Relaxed point defects in PbTi4P6O24 (R-3)

Each is one defect in a periodic cell, named by the atoms that it adds and removes. Nearby atoms may have rearranged, and its site needn't be the most stable one. Unless it was free, the lattice is the bulk crystal's, which may come from another functional.

Ti in place of one Pb atom (O72P18Pb2Ti13, charge +2), loosely relaxed in r2SCAN+rVV10:
105
Lattice="0 4.7664 -7.5895 0 9.5328 7.5895 12.3835 7.1496 0" pbc="T T T"
O 2.992 6.243 -7.003
Ti 8.009 9.44 -7.014
O 7.913 11.064 -6.069
O 6.823 8.485 -5.894
O 11.79 13.084 -5.836
O 11.291 10.773 -5.54
O 2.841 5.626 -4.593
O 5.396 6.853 -4.61
O 3.249 8.365 -4.58
O 7.632 12.917 -4.462
O 10.098 14.177 -4.364
Ti 12.175 12.064 -4.11
Ti 3.897 6.976 -3.523
O 0.938 3.642 -3.373
Ti 8.406 14.282 -3.415
O 0.389 6.328 -3.131
O 4.775 10.581 -3.089
O 10.759 11.705 -3.088
O 4.621 5.644 -2.239
O 2.488 7.304 -2.227
O 4.912 8.278 -2.215
O 6.769 14.491 -2.24
O 8.838 12.887 -2.063
O 9.2 15.518 -2.065
P 1.158 2.892 -2.017
P 5.864 4.799 -1.894
P 1.077 6.882 -1.858
P 5.253 9.739 -1.894
P 5.376 13.92 -1.948
P 9.959 11.902 -1.758
P 1.848 12.006 -1.805
O 2.645 2.936 -1.694
O 6.764 9.898 -1.687
P 9.338 17.014 -1.741
P 9.524 6.677 -1.546
O 0.239 8.097 -1.461
O 9.448 10.509 -1.454
O 1.162 10.682 -1.494
O 8.621 7.878 -1.385
O 10.78 17.301 -1.313
O 10.97 7.042 -0.995
O 0.269 3.442 -0.927
O 2.938 12.35 -0.822
O 5.56 12.946 -0.764
O 1.176 5.881 -0.738
O 10.824 12.502 -0.667
O 6.425 5.323 -0.551
O 4.549 10.193 -0.608
O 8.343 17.33 -0.604
Ti 8.177 9.514 -0.46
Ti 12.368 16.76 -0.46
Pb 4.336 7.038 -0.033
Pb 8.005 14.435 -0.013
Ti 12.219 20.745 0.3
Ti 4.345 11.897 0.445
Ti 12.374 11.942 0.444
O 5.825 16.017 0.537
O 3.937 3.96 0.578
O 7.976 11.19 0.605
O 11.999 18.726 0.567
O 6.917 8.485 0.706
O 9.574 8.969 0.815
O 1.415 9.287 0.827
O 11.274 15.861 0.892
O 1.414 13.97 1.224
O 1.537 4.207 1.353
O 3.883 13.538 1.386
O 11.242 10.767 1.453
O 12.132 13.535 1.486
O 3.125 10.951 1.561
O 5.756 11.523 1.645
P 2.841 14.623 1.558
O 9.646 18.428 1.601
P 3.003 4.382 1.724
P 10.643 9.409 1.785
P 7.043 7.508 1.886
P 2.47 9.623 1.862
P 7.264 11.663 1.872
P 11.353 14.753 1.95
P 6.408 16.552 1.853
P 11.081 18.753 1.877
O 3.275 5.864 2.031
O 3.452 8.473 1.999
O 5.623 6.998 2.17
O 7.596 13.127 2.178
O 7.665 15.747 2.22
O 9.92 14.345 2.269
O 11.655 17.964 3.029
O 7.709 10.835 3.078
O 12.03 15.288 3.236
O 1.819 9.806 3.276
Ti 4.045 7.099 3.382
Ti 8.458 14.446 3.505
Ti 0.296 9.6 4.19
O 2.355 7.232 4.346
O 4.813 8.482 4.398
O 9.083 13.04 4.573
O 6.908 14.51 4.6
O 9.537 15.783 4.574
O 0.691 10.975 5.383
O 0.759 8.38 5.935
O 5.428 12.877 5.858
O 4.433 10.301 6.011
Ti 4.169 11.917 6.942
O 9.144 15.009 6.886

Ti in place of one Pb atom (O72P18Pb2Ti13, charge +1, atomic moments summing to 0.9 μB), loosely relaxed in r2SCAN+rVV10:
105
Lattice="0 4.7664 -7.5895 0 9.5328 7.5895 12.3835 7.1496 0" pbc="T T T"
O 2.966 6.192 -6.995
Ti 8.08 9.489 -7.046
O 7.932 11.079 -6.051
O 6.864 8.496 -5.963
O 11.315 10.794 -5.585
O 11.806 13.332 -5.544
O 2.92 5.635 -4.564
O 5.428 6.918 -4.624
O 3.243 8.387 -4.538
O 7.659 12.946 -4.462
O 9.962 14.475 -4.349
Ti 12.25 12.037 -4.188
Ti 3.937 6.988 -3.521
O 0.97 3.567 -3.394
Ti 8.345 14.333 -3.383
O 10.773 11.774 -3.164
O 0.503 6.211 -3.055
O 4.898 10.572 -3.111
O 4.615 5.656 -2.202
O 2.532 7.359 -2.199
O 5.012 8.269 -2.223
O 6.742 14.429 -2.164
O 8.877 12.929 -2.064
P 1.192 2.886 -2.018
O 9.118 15.547 -2
P 5.854 4.795 -1.877
P 5.326 9.737 -1.892
P 1.865 11.89 -1.873
P 5.337 13.878 -1.895
P 1.135 6.87 -1.825
P 10.038 11.974 -1.804
P 9.329 17.048 -1.761
O 2.676 2.958 -1.673
P 9.566 6.717 -1.685
O 6.824 9.932 -1.631
O 0.225 8.047 -1.46
O 1.142 10.606 -1.503
O 8.738 7.963 -1.43
O 9.537 10.597 -1.408
O 10.778 17.293 -1.343
O 0.308 3.49 -0.943
O 2.907 12.269 -0.844
O 10.936 12.609 -0.754
O 5.494 12.895 -0.72
O 6.5 5.363 -0.596
O 1.304 5.933 -0.647
O 4.544 10.145 -0.632
O 8.349 17.461 -0.65
Ti 8.283 9.537 -0.444
Ti 12.333 16.707 -0.432
Pb 4.281 7.137 -0.054
Pb 8.044 14.332 0.002
Ti 12.357 20.558 0.109
Ti 0.028 4.844 0.437
Ti 4.249 11.833 0.471
O 5.799 16.015 0.524
O 3.945 3.898 0.619
O 12.027 18.579 0.637
O 7.003 8.508 0.69
O 7.99 11.169 0.694
O 9.67 8.994 0.846
O 1.38 9.162 0.824
O 11.194 15.837 0.888
O 1.546 4.219 1.382
O 11.201 10.91 1.429
O 3.808 13.474 1.401
O 1.345 14.022 1.377
O 12.139 13.568 1.518
O 3.015 10.883 1.574
O 5.687 11.441 1.606
P 2.806 14.599 1.597
O 9.647 18.455 1.594
P 3.019 4.373 1.742
P 6.418 16.576 1.807
P 7.086 7.54 1.874
P 2.367 9.55 1.918
P 10.642 9.56 1.867
P 7.175 11.632 1.899
P 11.083 18.787 1.907
O 3.346 5.849 1.999
P 11.274 14.737 1.96
O 5.648 7.069 2.133
O 3.414 8.45 2.052
O 7.461 13.114 2.162
O 9.843 14.254 2.197
O 7.653 15.733 2.156
O 11.562 18.025 3.131
O 7.51 10.867 3.173
O 1.664 9.7 3.287
O 11.838 15.31 3.279
Ti 4.106 7.074 3.367
Ti 8.366 14.407 3.463
O 2.42 7.035 4.307
Ti 0.116 9.607 4.299
O 4.793 8.457 4.43
O 9.089 13.024 4.521
O 6.825 14.43 4.542
O 9.27 15.762 4.481
O 0.765 10.953 5.438
O 0.823 8.293 5.794
O 5.412 12.884 5.923
O 4.402 10.269 6.032
O 11.093 16.544 6.035
O 9.308 15.155 6.93
Ti 4.154 11.889 6.973
